Relaxed structures from a DFT study of interstitial H in amorphous In-Ga-Zn oxide (In:Ga:Zn = 3:1:1)

They can include metastable forms and reference structures, such as a clean host or a free molecule. Learned potentials proposed many of the starting structures, and made any amorphous part.

A periodic cell (Ga14HIn42O98Zn14, charge +1), relaxed in HSE06:
169
Lattice="12.9138 0 0 0 12.9138 0 0 0 12.9138" pbc="T T T"
In 4.994 7.435 0.001
In 4.879 10.7 0.158
O 3.785 12.496 0.195
Ga 5.116 0.84 0.421
Ga 9.384 1.372 0.414
O 11.268 1.722 0.364
O 4.026 2.454 0.422
O 1.196 5.984 0.579
O 11.73 8.439 0.635
O 8.795 9.603 0.604
In 1.967 2.46 0.711
O 11.359 5.073 0.927
In 0.082 12.685 0.937
Zn 2.404 9.069 1.013
O 8.546 6.053 1.149
O 6.121 5.035 1.334
Ga 2.863 5.847 1.281
O 1.115 10.815 1.257
O 6.408 11.739 1.299
O 6.239 8.34 1.527
O 11.377 11.331 1.644
In 12.509 6.695 1.685
O 3.635 7.425 1.679
O 6.108 1.526 1.757
Ga 12.545 9.711 1.758
Ga 11.845 2.566 1.944
O 1.799 0.618 2.02
O 3.849 10.164 1.996
O 0.651 3.178 2.096
In 5.123 3.409 2.12
O 8.959 1.054 2.152
O 3.151 4.33 2.236
O 1.032 8.345 2.191
In 7.483 10.033 2.184
In 9.924 5.022 2.44
Ga 7.304 0.178 2.457
In 2.761 11.789 2.518
In 7.111 6.582 2.621
O 12.08 0.805 2.747
In 4.683 8.565 3.148
O 8.404 11.612 3.123
O 10.779 3.314 3.2
In 10.291 12.54 3.203
O 8.281 8.375 3.402
O 11.025 6.567 3.456
O 11.925 9.319 3.476
O 0.81 6.065 3.631
In 1.856 4.14 3.884
O 8.217 5.073 3.85
Ga 1.439 7.818 3.914
In 0.866 0.841 3.953
O 5.686 6.905 3.994
O 6.036 9.962 4.023
O 5.306 3.268 4.103
In 10.215 8.441 4.126
O 1.164 11.599 4.12
O 6.679 0.572 4.241
O 3.815 12.427 4.341
O 3.17 7.929 4.444
O 2.411 2.14 4.518
H 8.842 5.152 4.607
Zn 4.397 1.628 4.688
O 10.863 11.171 4.765
O 9.969 0.893 4.94
Ga 12.625 10.468 4.876
In 5.839 11.785 5.003
Zn 6.691 4.176 5.07
In 12.137 5.653 5.117
Zn 8.149 1.402 5.175
O 0.142 3.753 5.188
In 11.174 2.58 5.308
O 0.678 8.767 5.298
In 7.385 8.961 5.382
O 10.357 4.638 5.614
In 4.33 6.583 5.578
O 2.932 4.837 5.658
O 12.858 1.213 5.852
In 2.417 11.53 5.879
O 9.286 8.29 5.97
O 8.014 3.144 6.116
O 7.687 10.989 6.122
Zn 1.374 2.518 6.249
In 9.72 11.851 6.318
O 5.695 5.226 6.422
O 5.037 1.891 6.538
O 5.842 8.096 6.522
O 0.189 11.104 6.565
O 0.27 6.451 6.703
O 2.871 9.762 6.715
Ga 1.633 8.365 6.873
O 4.909 11.732 6.879
O 8.276 0.513 7.187
In 4.286 3.85 7.182
Ga 9.501 4.337 7.234
Zn 1.814 5.339 7.259
O 3.032 7.126 7.27
O 2.131 12.821 7.425
In 4.705 9.614 7.548
O 2.639 2.542 7.628
O 10.68 2.786 7.59
Zn 6.765 6.636 7.604
O 10.842 0.037 7.709
In 0.032 0.077 7.737
In 6.935 2.172 7.651
O 10.343 10.394 7.827
In 3.935 0.682 7.948
Zn 9.471 8.713 7.932
O 8.181 5.339 7.992
Zn 12.309 9.975 8.003
In 7.016 11.864 8.055
O 0.625 8.552 8.395
Ga 9.732 1.321 8.464
O 10.781 5.152 8.569
O 3.221 4.892 8.739
In 12.47 6.617 8.698
O 6.336 10.079 8.657
O 5.865 0.575 8.83
O 5.675 3.379 8.787
O 0.529 4.545 8.777
Ga 11.847 3.579 8.978
Ga 3.737 6.728 9.037
O 8.02 7.891 8.953
O 8.414 2.432 9.144
O 10.867 7.855 9.158
O 0.106 1.902 9.288
O 5.584 6.526 9.272
O 12.538 11.525 9.305
O 4.166 8.724 9.394
In 1.984 3.058 9.532
In 9.291 6.351 9.612
In 10.39 11.622 9.619
O 8.327 11.882 9.684
Zn 6.505 4.864 9.763
O 3.447 1.441 10.104
In 6.34 8.609 10.079
O 10.405 0.811 10.192
O 2.377 7.097 10.242
In 5.521 1.964 10.372
In 2.491 9.184 10.55
Zn 9.207 3.137 10.729
O 2.193 11.329 10.745
O 11.22 3.489 10.796
O 8.208 4.932 10.805
O 12.53 6.322 10.912
Ga 0.37 11.124 10.938
O 10.471 10.068 11.066
In 12.084 1.429 11.225
In 11.6 8.283 11.277
O 0.508 9.325 11.288
Zn 2.707 0.136 11.429
O 2.107 3.748 11.549
O 5.837 3.751 11.454
In 1.536 5.764 11.471
In 7.414 11.968 11.497
O 9.995 6.884 11.614
O 6.255 10.275 11.6
O 6.119 0.644 11.811
O 6.729 7.368 11.793
Zn 11.21 5.177 11.917
Zn 4.048 4.004 11.98
O 12.16 12.155 11.991
O 1.073 1.12 12.288
O 3.65 9.062 12.373
O 3.73 5.808 12.511
O 8.678 2.881 12.61
O 9.043 12.607 12.6
In 7.419 4.542 12.705
In 8.549 7.753 12.768
In 10.271 10.952 12.876

A periodic cell (Ga14HIn42O98Zn14, charge +1), relaxed in r2SCAN:
169
Lattice="12.9138 0 0 0 12.9138 0 0 0 12.9138" pbc="T T T"
In 4.99 7.315 0.009
In 10.293 11.019 0.001
In 4.723 10.622 0.064
O 3.727 12.469 0.223
Ga 5.067 0.833 0.329
O 4.032 2.445 0.345
O 8.666 9.743 0.448
Ga 9.345 1.499 0.517
O 11.226 1.782 0.46
O 1.103 5.921 0.607
O 11.66 8.398 0.734
In 1.968 2.53 0.751
Zn 2.361 8.973 0.983
In 0.088 12.713 0.994
O 11.26 4.968 1.086
O 5.955 5.156 1.121
O 8.53 6.08 1.07
O 6.423 11.703 1.119
Ga 2.795 5.811 1.261
O 1.107 10.807 1.255
O 6.225 8.329 1.501
O 6.134 1.521 1.618
O 3.638 7.343 1.699
O 11.399 11.314 1.699
In 12.444 6.622 1.791
Ga 12.562 9.683 1.789
O 3.818 10.108 1.948
O 1.815 0.643 2.044
Ga 11.804 2.649 2.03
In 5.148 3.431 1.995
O 0.63 3.177 2.191
O 3.093 4.251 2.154
O 1.027 8.302 2.204
In 7.456 10.01 2.166
Ga 7.249 0.127 2.316
O 8.863 1.24 2.307
In 2.786 11.787 2.465
In 9.776 5.004 2.638
In 7.06 6.558 2.559
O 12.068 0.81 2.795
O 8.434 11.646 2.97
In 4.662 8.571 3.14
In 10.34 12.487 3.242
O 10.761 3.296 3.372
O 8.308 8.412 3.375
O 11.966 9.305 3.513
O 7.936 4.952 3.551
O 10.972 6.541 3.602
O 0.765 6.036 3.687
In 1.865 4.13 3.908
Ga 1.404 7.792 3.949
In 0.906 0.819 3.968
O 5.219 3.3 3.991
O 6.039 10.02 3.988
O 6.669 0.584 4.093
O 5.729 6.994 4.052
In 10.219 8.493 4.19
O 1.196 11.556 4.159
O 3.868 12.469 4.236
Zn 8.314 1.654 4.288
O 3.148 7.931 4.444
O 2.442 2.138 4.545
Zn 4.432 1.61 4.573
Zn 6.584 4.393 4.818
O 10.821 11.092 4.809
Ga 12.647 10.438 4.938
O 9.947 0.861 4.989
In 5.896 11.852 5.037
In 12.06 5.595 5.23
O 0.186 3.75 5.292
In 11.277 2.505 5.433
O 0.624 8.693 5.358
In 7.342 8.961 5.351
O 7.919 3.044 5.633
H 8.702 3.653 5.601
In 4.321 6.615 5.607
O 2.962 4.829 5.677
O 10.284 4.444 5.827
In 2.557 11.525 5.848
O 0.019 1.147 5.873
O 9.236 8.351 6.016
O 7.636 11.058 6.184
Zn 1.431 2.479 6.281
In 9.718 11.939 6.343
O 5.131 1.847 6.429
O 5.748 5.235 6.374
O 5.827 8.12 6.565
O 0.147 11.033 6.638
O 2.835 9.71 6.707
O 0.246 6.411 6.806
O 4.707 11.714 6.768
Ga 1.598 8.341 6.921
In 4.378 3.808 7.128
Zn 1.836 5.292 7.289
O 2.994 7.073 7.29
In 7.066 2.081 7.43
O 2.169 12.771 7.438
O 8.454 0.485 7.474
O 2.736 2.491 7.622
Ga 9.696 4.339 7.607
Zn 6.815 6.664 7.56
In 4.661 9.634 7.567
O 11.114 2.765 7.672
In 0.126 0.005 7.783
O 10.969 0.035 7.751
In 4.005 0.643 7.892
O 8.312 5.52 7.934
O 10.256 10.47 7.896
Zn 9.442 8.763 7.952
Zn 12.232 9.953 8.086
In 7.2 11.816 8.268
Ga 9.95 1.418 8.418
O 0.677 8.615 8.5
O 5.962 0.56 8.73
O 8.766 2.889 8.671
O 5.886 3.306 8.659
O 6.221 10.148 8.732
O 3.361 4.806 8.752
O 10.899 5.154 8.798
In 12.559 6.66 8.833
O 0.685 4.586 8.928
Ga 3.746 6.673 9.04
O 8.023 7.997 9.028
Ga 12.053 3.573 9.129
O 5.617 6.506 9.225
O 10.91 7.926 9.165
O 0.232 1.876 9.434
O 4.127 8.652 9.398
O 12.521 11.505 9.389
In 2.117 3.008 9.565
Zn 6.567 4.846 9.655
In 9.311 6.454 9.659
In 10.378 11.685 9.691
O 8.332 11.754 10.006
O 3.522 1.386 10.098
O 2.255 7.002 10.125
In 6.286 8.578 10.095
O 10.308 0.98 10.228
In 5.601 1.93 10.303
In 2.389 9.106 10.481
Zn 9.299 3.124 10.667
O 8.268 4.887 10.702
O 2.178 11.309 10.793
O 11.314 3.498 10.915
O 12.49 6.325 11.025
Ga 0.353 11.116 11.027
O 10.549 10.098 11.126
In 12.09 1.457 11.314
O 5.849 3.76 11.347
Zn 2.672 0.144 11.427
In 11.59 8.284 11.389
O 0.504 9.316 11.42
In 1.508 5.698 11.477
O 2.112 3.687 11.598
O 6.17 10.14 11.624
O 6.071 0.543 11.738
O 9.978 6.892 11.664
O 6.723 7.238 11.776
In 7.395 11.812 11.844
Zn 4.075 4.004 11.922
O 12.121 12.212 12.031
Zn 11.173 5.176 12.056
O 3.554 8.929 12.335
O 1.082 1.118 12.356
O 3.607 5.79 12.443
O 8.621 2.891 12.522
In 7.437 4.655 12.611
In 8.501 7.809 12.777
O 9.039 12.691 12.817

A periodic cell (Ga14HIn42O98Zn14, charge +1), relaxed in HSE06:
169
Lattice="12.9138 0 0 0 12.9138 0 0 0 12.9138" pbc="T T T"
In 10.241 10.986 0.041
In 4.72 10.617 0.063
Ga 5.02 0.84 0.337
O 3.703 12.449 0.257
O 3.986 2.431 0.392
Ga 9.36 1.488 0.521
O 11.229 1.8 0.465
O 8.673 9.652 0.479
O 1.133 5.942 0.604
O 11.689 8.42 0.745
In 1.937 2.528 0.755
O 8.5 6.072 1.002
Zn 2.332 8.989 0.999
In 0.077 12.688 0.986
O 5.999 5.033 1.142
O 11.248 5.091 1.061
O 6.426 11.666 1.115
Ga 2.813 5.802 1.291
O 1.093 10.803 1.313
O 6.207 8.298 1.499
O 6.126 1.496 1.598
O 3.582 7.389 1.67
O 11.389 11.307 1.695
In 12.479 6.638 1.786
Ga 12.53 9.69 1.857
O 3.824 10.099 1.947
In 5.12 3.391 2.015
O 1.767 0.616 2.07
Ga 11.815 2.587 2.068
O 0.616 3.189 2.168
O 3.087 4.256 2.204
In 7.461 9.962 2.174
Ga 7.263 0.11 2.288
O 8.862 1.244 2.304
O 0.988 8.311 2.251
In 2.812 11.801 2.39
In 7.044 6.518 2.508
In 9.8 5.017 2.601
O 12.062 0.785 2.792
O 8.45 11.622 2.914
In 4.672 8.533 3.128
In 10.325 12.493 3.242
O 10.772 3.317 3.351
O 8.274 8.383 3.438
O 7.988 4.989 3.541
O 10.993 6.508 3.627
O 11.883 9.312 3.574
O 0.778 6.01 3.693
In 1.839 4.08 3.917
O 5.582 6.787 3.899
O 6.686 0.574 4.049
In 0.877 0.732 3.996
O 5.219 3.251 3.992
Ga 1.419 7.761 3.962
O 6.033 9.987 3.968
O 3.885 12.46 4.149
In 10.19 8.377 4.211
Zn 8.293 1.685 4.26
O 1.164 11.516 4.283
O 3.158 7.929 4.443
O 2.395 2.083 4.548
Zn 4.389 1.599 4.579
Zn 6.587 4.387 4.75
O 10.886 11.248 4.838
O 9.93 0.925 4.975
Ga 12.61 10.385 5
In 5.912 11.858 4.981
In 12.087 5.566 5.235
O 0.179 3.713 5.297
O 0.662 8.658 5.37
In 7.408 9.086 5.397
In 11.272 2.513 5.451
In 4.296 6.539 5.534
O 7.884 3.052 5.629
H 8.675 3.638 5.627
O 2.941 4.78 5.672
O 10.304 4.438 5.839
In 2.71 11.502 5.753
O 12.889 1.097 5.867
O 9.296 8.479 6.065
O 7.603 11.151 6.068
Zn 1.407 2.393 6.298
O 5.712 5.173 6.325
In 9.703 12.035 6.321
O 5.094 1.815 6.434
O 5.887 8.091 6.465
O 2.89 9.718 6.679
O 4.691 11.702 6.689
O 0.24 6.395 6.807
O 12.808 10.77 6.783
Ga 1.691 8.34 6.9
In 4.355 3.758 7.117
Zn 1.847 5.298 7.29
O 3.062 7.044 7.255
O 2.136 12.72 7.323
In 7.05 2.051 7.418
Zn 6.745 6.53 7.421
O 8.485 0.565 7.485
In 4.734 9.613 7.503
O 2.713 2.453 7.642
Ga 9.724 4.39 7.614
In 0.091 12.68 7.648
O 11.166 2.842 7.718
O 10.993 0.069 7.751
In 3.983 0.589 7.88
O 8.373 5.645 7.867
Zn 9.45 8.883 8.021
O 9.508 10.795 8.032
Zn 12.341 9.71 8.337
In 7.41 11.761 8.313
Ga 9.997 1.479 8.413
O 8.798 2.961 8.641
O 5.888 3.273 8.639
O 0.976 8.509 8.594
O 6.346 10.097 8.594
O 5.963 0.487 8.685
O 3.383 4.792 8.725
O 10.88 5.277 8.828
In 12.575 6.678 8.824
O 0.695 4.668 8.967
Ga 3.808 6.668 9.009
O 11.159 8.25 8.99
O 5.677 6.503 9.143
Ga 12.083 3.623 9.19
O 8.215 8.145 9.333
O 4.186 8.686 9.339
O 12.44 11.429 9.384
O 0.248 2.017 9.567
In 2.133 3.03 9.575
Zn 6.479 4.814 9.708
In 9.232 6.424 9.668
In 10.326 11.749 9.745
O 3.515 1.366 10.072
In 6.313 8.628 10.066
O 10.347 1.047 10.224
In 5.595 1.858 10.25
O 8.304 11.991 10.162
O 2.499 6.982 10.273
In 2.407 9.1 10.41
Zn 9.303 3.13 10.654
O 8.21 4.889 10.718
O 2.151 11.334 10.723
O 11.283 3.578 10.937
O 12.543 6.416 11.006
Ga 0.341 11.134 11.017
O 10.551 10.133 11.155
In 12.101 1.509 11.343
O 5.831 3.679 11.326
Zn 2.65 0.143 11.407
In 11.621 8.342 11.433
O 0.53 9.339 11.387
In 1.538 5.715 11.486
O 2.126 3.706 11.604
O 10.012 6.947 11.583
O 6.139 10.188 11.589
O 5.987 0.534 11.746
O 6.638 7.289 11.747
In 7.342 11.856 11.919
Zn 4.087 3.977 11.959
Zn 11.189 5.253 12.032
O 12.132 12.238 12.022
O 3.523 8.978 12.317
O 1.087 1.116 12.382
O 8.62 2.849 12.501
O 3.667 5.749 12.52
In 7.42 4.56 12.626
In 8.455 7.771 12.678
In 4.92 7.383 12.882
O 9.029 12.671 12.891

A periodic cell (Ga14HIn42O98Zn14, charge +1), relaxed in r2SCAN:
169
Lattice="12.9138 0 0 0 12.9138 0 0 0 12.9138" pbc="T T T"
In 4.989 7.362 0
In 4.716 10.639 0.049
O 3.719 12.484 0.225
Ga 5.085 0.823 0.383
O 11.238 1.851 0.395
O 4.051 2.454 0.392
O 8.663 9.755 0.43
Ga 9.357 1.512 0.483
In 1.983 2.503 0.737
O 1.131 5.905 0.66
O 11.647 8.39 0.724
Zn 2.342 9.014 0.948
In 0.06 12.744 0.974
O 11.282 4.888 1.088
O 5.976 5.158 1.148
O 8.556 6.083 1.085
O 6.423 11.748 1.117
O 1.091 10.83 1.229
Ga 2.832 5.825 1.3
O 6.231 8.344 1.493
O 6.125 1.525 1.688
O 3.659 7.371 1.696
O 11.384 11.339 1.686
In 12.444 6.629 1.779
Ga 12.546 9.707 1.764
Ga 11.817 2.785 1.941
O 3.803 10.127 1.926
O 1.808 0.657 2.021
In 5.192 3.445 2.07
In 7.456 10.051 2.149
O 0.673 3.207 2.17
O 3.168 4.293 2.216
O 1.027 8.325 2.171
O 8.917 1.247 2.266
Ga 7.303 0.195 2.372
In 2.777 11.809 2.453
In 7.064 6.561 2.564
O 12.062 0.875 2.732
In 9.788 5.026 2.69
O 8.425 11.674 2.994
In 4.673 8.609 3.122
In 10.321 12.588 3.219
O 8.326 8.431 3.323
O 10.835 3.355 3.376
O 11.018 6.588 3.549
O 11.966 9.338 3.489
O 7.948 4.973 3.588
O 0.809 6.067 3.676
In 0.87 0.861 3.936
In 1.892 4.139 3.912
Ga 1.442 7.833 3.907
O 6.045 10.043 3.963
O 5.329 3.284 4.07
O 5.832 7.127 4.109
O 1.194 11.599 4.141
O 6.71 0.611 4.175
In 10.218 8.529 4.156
O 3.896 12.469 4.22
O 3.183 7.911 4.416
O 2.447 2.132 4.531
Zn 4.437 1.61 4.583
Zn 8.254 1.641 4.671
O 10.813 11.14 4.763
Zn 6.759 4.306 4.949
Ga 12.638 10.475 4.9
O 9.977 0.915 5.003
In 5.909 11.837 5.054
In 12.173 5.707 5.213
O 0.253 3.818 5.326
O 0.638 8.721 5.307
In 7.301 8.874 5.296
In 11.286 2.615 5.399
In 4.37 6.615 5.599
O 3.005 4.838 5.664
In 2.573 11.541 5.818
O 12.902 1.201 5.851
O 10.477 4.646 5.893
O 8.003 3.078 5.999
O 9.229 8.34 5.974
O 7.618 10.992 6.185
Zn 1.443 2.467 6.276
In 9.702 11.895 6.326
O 5.772 5.225 6.392
O 5.059 1.8 6.46
O 5.824 8.105 6.605
O 2.834 9.709 6.644
O 0.113 11.045 6.608
O 0.336 6.52 6.84
O 4.702 11.7 6.78
Ga 1.597 8.327 6.877
In 4.371 3.802 7.119
Ga 9.2 4.043 7.178
Zn 1.853 5.279 7.255
O 3.031 7.095 7.264
O 8.396 0.406 7.439
O 2.128 12.778 7.401
In 6.943 1.972 7.504
O 2.72 2.494 7.635
O 10.892 2.779 7.611
Zn 6.811 6.638 7.591
In 4.626 9.602 7.567
In 0.079 0.009 7.741
O 10.922 0.019 7.74
H 10.942 5.345 7.656
In 3.949 0.62 7.932
O 8.352 5.497 7.877
Zn 9.459 8.724 7.913
O 10.262 10.433 7.88
Zn 12.24 9.962 8.07
In 7.164 11.751 8.262
Ga 9.854 1.369 8.412
O 0.76 8.71 8.5
O 11.019 5.254 8.629
O 8.611 2.777 8.739
O 5.793 3.281 8.703
O 3.332 4.822 8.732
O 5.906 0.496 8.787
O 0.65 4.537 8.844
O 6.162 10.113 8.765
In 12.772 6.736 8.939
Ga 11.987 3.543 8.997
Ga 3.714 6.675 9.021
O 8.035 7.949 8.99
O 5.594 6.497 9.249
O 10.979 7.895 9.163
O 0.162 1.88 9.355
O 4.087 8.61 9.412
O 12.506 11.512 9.371
In 2.075 3.025 9.556
In 9.341 6.403 9.591
Zn 6.488 4.821 9.7
In 10.36 11.662 9.674
O 2.121 6.966 10.048
O 8.309 11.71 9.992
O 3.471 1.381 10.105
In 6.296 8.54 10.095
O 10.284 0.941 10.209
In 5.549 1.915 10.344
In 2.342 9.113 10.437
Zn 9.218 3.117 10.621
O 8.234 4.91 10.662
O 11.231 3.539 10.776
O 2.155 11.308 10.785
Ga 0.327 11.117 11.013
O 12.497 6.29 11.079
O 10.54 10.09 11.12
In 12.053 1.474 11.261
Zn 2.646 0.137 11.437
O 5.847 3.756 11.382
In 11.56 8.27 11.384
O 0.475 9.309 11.406
In 1.532 5.708 11.541
O 2.125 3.693 11.594
O 9.961 6.856 11.632
O 6.168 10.122 11.631
O 6.07 0.555 11.774
O 6.733 7.226 11.787
In 7.388 11.811 11.843
Zn 4.083 4.008 11.976
Zn 11.149 5.133 12.047
O 12.106 12.225 12.011
O 1.058 1.138 12.319
O 3.529 8.939 12.306
O 3.61 5.813 12.449
O 8.621 2.912 12.499
In 7.449 4.68 12.61
In 8.518 7.809 12.78
O 9.051 12.709 12.758
In 10.289 11.039 12.897

A periodic cell (Ga14HIn42O98Zn14, charge +1), relaxed in HSE06:
169
Lattice="12.9138 0 0 0 12.9138 0 0 0 12.9138" pbc="T T T"
In 4.756 10.659 0.087
O 3.743 12.49 0.2
Ga 5.078 0.844 0.383
Ga 9.37 1.469 0.446
O 11.239 1.842 0.385
O 4.028 2.461 0.426
O 8.704 9.669 0.477
In 1.968 2.472 0.724
O 1.153 5.929 0.65
O 11.672 8.396 0.715
Zn 2.345 9.035 0.992
In 0.077 12.698 0.961
O 11.267 4.988 1.064
O 8.52 6.058 1.059
O 6.454 11.724 1.12
O 5.997 5.079 1.161
Ga 2.843 5.838 1.313
O 1.09 10.807 1.274
O 6.225 8.334 1.503
O 6.105 1.502 1.709
O 3.622 7.417 1.681
O 11.38 11.335 1.669
In 12.46 6.634 1.761
Ga 12.52 9.697 1.798
O 1.798 0.619 2.025
Ga 11.836 2.678 1.972
O 3.827 10.146 1.953
O 0.674 3.194 2.134
In 5.173 3.426 2.101
O 8.928 1.186 2.213
O 0.996 8.327 2.207
In 7.475 10.018 2.154
O 3.179 4.329 2.257
Ga 7.307 0.168 2.368
In 2.765 11.787 2.492
In 7.055 6.526 2.555
O 12.077 0.843 2.724
In 9.809 5.008 2.654
O 8.435 11.64 2.991
In 4.681 8.585 3.133
In 10.309 12.59 3.216
O 10.849 3.343 3.347
O 8.289 8.402 3.376
O 11.888 9.357 3.518
O 7.998 4.997 3.597
O 11.034 6.548 3.554
O 0.816 6.056 3.682
In 0.869 0.831 3.944
In 1.885 4.131 3.91
Ga 1.442 7.818 3.924
O 5.695 6.965 3.997
O 6.049 10.016 3.985
O 5.357 3.253 4.081
In 10.201 8.415 4.145
O 6.719 0.568 4.171
O 1.202 11.591 4.168
O 3.882 12.456 4.24
O 3.174 7.939 4.433
O 2.431 2.122 4.514
Zn 4.419 1.618 4.613
Zn 8.209 1.613 4.75
O 10.885 11.272 4.785
Zn 6.766 4.329 4.941
Ga 12.626 10.475 4.913
O 9.962 0.953 4.986
In 5.884 11.824 5.04
In 12.183 5.672 5.209
O 0.245 3.793 5.297
O 0.632 8.721 5.307
In 7.364 8.975 5.347
In 11.278 2.611 5.399
In 4.35 6.59 5.571
O 2.994 4.824 5.666
O 12.895 1.195 5.839
In 2.581 11.534 5.834
O 10.488 4.624 5.899
O 7.981 3.089 6.029
O 9.267 8.38 5.983
O 7.637 11.035 6.17
Zn 1.447 2.452 6.265
In 9.718 11.917 6.333
O 5.753 5.225 6.392
O 5.052 1.814 6.487
O 5.851 8.107 6.525
O 0.129 11.019 6.623
O 2.835 9.722 6.673
O 0.32 6.497 6.826
O 4.71 11.698 6.779
Ga 1.6 8.339 6.872
In 4.365 3.815 7.137
Ga 9.201 4.043 7.185
Zn 1.858 5.297 7.262
O 3.041 7.109 7.254
O 8.389 0.433 7.432
O 2.124 12.811 7.368
In 6.936 1.995 7.536
In 4.647 9.58 7.533
O 2.71 2.515 7.643
O 10.894 2.787 7.627
Zn 6.801 6.633 7.572
O 10.925 0.041 7.725
H 10.933 5.333 7.662
In 0.069 12.89 7.704
In 3.938 0.637 7.929
O 8.358 5.5 7.88
Zn 9.475 8.736 7.939
O 10.255 10.459 7.888
Zn 12.237 9.95 8.084
In 7.155 11.78 8.245
Ga 9.86 1.377 8.419
O 0.74 8.665 8.484
O 11.004 5.257 8.631
O 5.785 3.293 8.718
O 3.325 4.843 8.725
O 6.223 10.085 8.673
O 5.891 0.505 8.789
O 8.616 2.781 8.75
O 0.639 4.558 8.854
In 12.736 6.732 8.913
Ga 11.987 3.548 9.014
Ga 3.725 6.697 9.014
O 8.038 7.952 8.998
O 5.595 6.517 9.227
O 10.969 7.894 9.161
O 0.166 1.912 9.388
O 4.108 8.654 9.396
O 12.494 11.523 9.356
In 2.064 3.045 9.557
In 9.322 6.406 9.59
Zn 6.462 4.842 9.733
In 10.355 11.669 9.679
O 8.304 11.736 9.96
O 3.464 1.389 10.092
O 2.203 7.001 10.102
In 6.302 8.586 10.077
O 10.312 0.921 10.2
In 5.519 1.927 10.337
In 2.383 9.131 10.467
Zn 9.219 3.152 10.618
O 8.21 4.935 10.698
O 11.221 3.547 10.783
O 2.144 11.306 10.756
Ga 0.32 11.113 10.986
O 12.524 6.316 11.055
O 10.553 10.103 11.12
In 12.06 1.466 11.261
Zn 2.654 0.121 11.423
O 5.831 3.744 11.386
In 11.569 8.28 11.377
O 0.48 9.312 11.364
In 1.55 5.73 11.54
O 2.134 3.717 11.585
O 9.968 6.878 11.606
O 6.153 10.201 11.591
O 6.08 0.608 11.781
O 6.686 7.316 11.771
In 7.372 11.867 11.793
Zn 4.083 4.022 12.018
Zn 11.165 5.164 12.03
O 12.128 12.218 12.008
O 1.062 1.126 12.319
O 3.544 8.992 12.328
O 8.616 2.868 12.482
O 3.637 5.828 12.48
In 7.441 4.6 12.636
O 9.061 12.67 12.708
In 8.497 7.763 12.752
In 4.963 7.414 12.909
In 10.268 10.996 12.909
